Relaxed surfaces of CaN9 (P-1)

Miller indices refer to the conventional cell with roughly a = 6.0 Å, b = 6.0 Å, c = 10.9 Å, alpha = 87.4°, beta = 104.0°, gamma = 111.6°. A slab's termination, or an adsorbate's site, needn't be the most stable one. Unless it was free, the lattice is the bulk crystal's, which may come from another functional.

A (100) slab (8 Ca and 72 N atoms), relaxed in r2SCAN with the first 20 atoms held:
80
Lattice="6.0272 0 0 0.3484 10.919 0 0 0 36.4868" pbc="T T F"
N 2.992 1.563 15.795
Ca 6.2 6.745 16.12
N 3.741 6.53 16.15
N 2.626 6.62 16.232
N 0.945 4.55 16.976
N 1.083 8.99 16.986
N 1.299 3.516 17.225
N 1.509 9.996 17.215
N 5.645 1.447 17.969
Ca 2.071 1.322 18.081
N 4.53 1.536 18.051
N 5.279 6.503 18.406
N 3.738 10.215 18.93
N 4.476 9.418 19.147
N 4.686 6.38 19.35
N 2.745 3.219 19.525
N 2.986 4.134 20.124
N 1.045 0.974 20.299
N 1.604 8.854 20.502
N 2.341 8.057 20.719
N 4.719 0.198 5.821
N 4.676 10.713 6.758
N 4.534 7.417 7.453
N 3.929 7.474 8.373
N 1.688 10.347 8.639
N 1.495 4.73 8.791
N 5.334 2.021 9.074
N 1.918 5.6 9.322
N 2.035 9.509 9.268
N 5.124 2.036 10.156
N 0.399 7.591 10.699
Ca 2.858 7.551 10.731
N 5.302 7.563 10.785
N 3.598 5.347 11.547
N 3.665 9.739 11.579
N 3.906 4.29 11.774
N 4.092 10.749 11.822
N 2.142 2.21 12.446
N 1.021 2.274 12.421
Ca 4.586 2.059 12.647
N 1.852 7.32 12.972
N 5.964 0.15 13.644
N 1.224 7.164 13.889
N 1.047 10.324 13.942
N 5.307 3.945 14.052
N 5.556 4.862 14.649
N 3.568 1.714 14.845
N 4.146 9.565 15.024
N 4.881 8.768 15.249
N 0.441 0.844 21.234
N 1.201 5.787 21.531
Ca 3.662 6.021 21.571
N 6.116 5.845 21.665
N 4.381 3.792 22.445
N 4.639 8.238 22.449
N 4.707 2.736 22.619
N 5.085 9.234 22.678
N 3.098 0.517 23.216
N 2.002 0.519 23.453
Ca 5.564 0.573 23.57
N 2.589 5.956 23.786
N 1.854 5.931 24.637
N 0.083 2.579 24.865
N 0.953 9.186 24.884
N 0.119 3.627 25.281
N 4.178 0.465 25.578
N 4.117 8.146 25.729
N 1.161 9.932 25.704
N 4.93 7.4 25.792
N 3.237 0.449 26.205
Ca 0.484 5.573 26.611
N 2.925 5.348 27.132
N 4.041 5.25 27.199
Ca 1.492 0.053 27.747
N 0.895 3.486 27.76
N 1.116 7.568 27.799
N 1.124 2.388 27.899
N 1.439 8.621 28.056
N 5.109 0.026 28.522
N 3.988 0.024 28.638

A (101) slab (6 Ca and 54 N atoms), relaxed in r2SCAN with the first 22 atoms held:
60
Lattice="6.0272 0 0 2.8881 12.8447 0 0 0 29.6952" pbc="T T F"
N 5.279 0.714 12.372
N 1.509 4.382 12.774
N 5.875 10.685 12.923
N 4.686 0.202 13.174
N 4.476 3.04 14.28
N 3.738 3.853 14.42
Ca 2.419 6.048 14.511
N 5.994 6.209 14.463
N 4.878 6.255 14.575
N 7.675 8.399 14.666
N 7.32 9.44 14.88
N 4.089 11.584 14.972
Ca 6.548 11.791 15.035
N 2.341 1.141 15.126
N 2.974 11.63 15.084
N 1.604 1.955 15.267
N 1.393 4.792 16.372
N 3.093 7.154 16.624
N 4.571 0.612 16.772
N 5.628 10.603 17.003
N 6.828 4.28 17.175
N 4.997 1.426 17.406
N 4.522 9.168 6.354
N 0.763 2.895 7.108
N 4.628 9.1 7.451
N 6.6 2.61 8.158
N 6.542 6.039 8.933
N 5.909 6.882 9.272
N 2.431 9.156 9.745
N 7.333 9.243 9.781
N 4.185 11.396 9.94
Ca 4.871 9.087 9.955
N 3.775 1.55 10.116
N 3.772 12.437 10.094
N 2.665 1.712 10.241
Ca 6.248 1.87 10.513
N 4.87 3.989 10.554
N 4.061 4.741 10.655
N 3.858 7.713 11.682
N 5.586 10.105 12.006
N 1.144 3.549 12.122
N 3.298 7.192 12.506
N 3.328 7.763 17.537
N 5.07 10.042 17.805
N 3.288 3.062 19.003
Ca 5.732 3.142 19.025
N 2.167 2.937 19.07
N 4.974 5.431 19.313
N 4.64 6.486 19.537
Ca 4.019 8.834 19.565
N 3.466 12.436 19.645
N 3.529 11.329 19.693
N 6.46 8.792 19.805
N 7.588 8.812 19.776
N 4.801 1.734 20.933
N 6.587 4.108 21.204
N 4.236 1.178 21.701
N 4.361 9.345 22.006
N 6.98 4.6 22.112
N 4.526 9.566 23.075
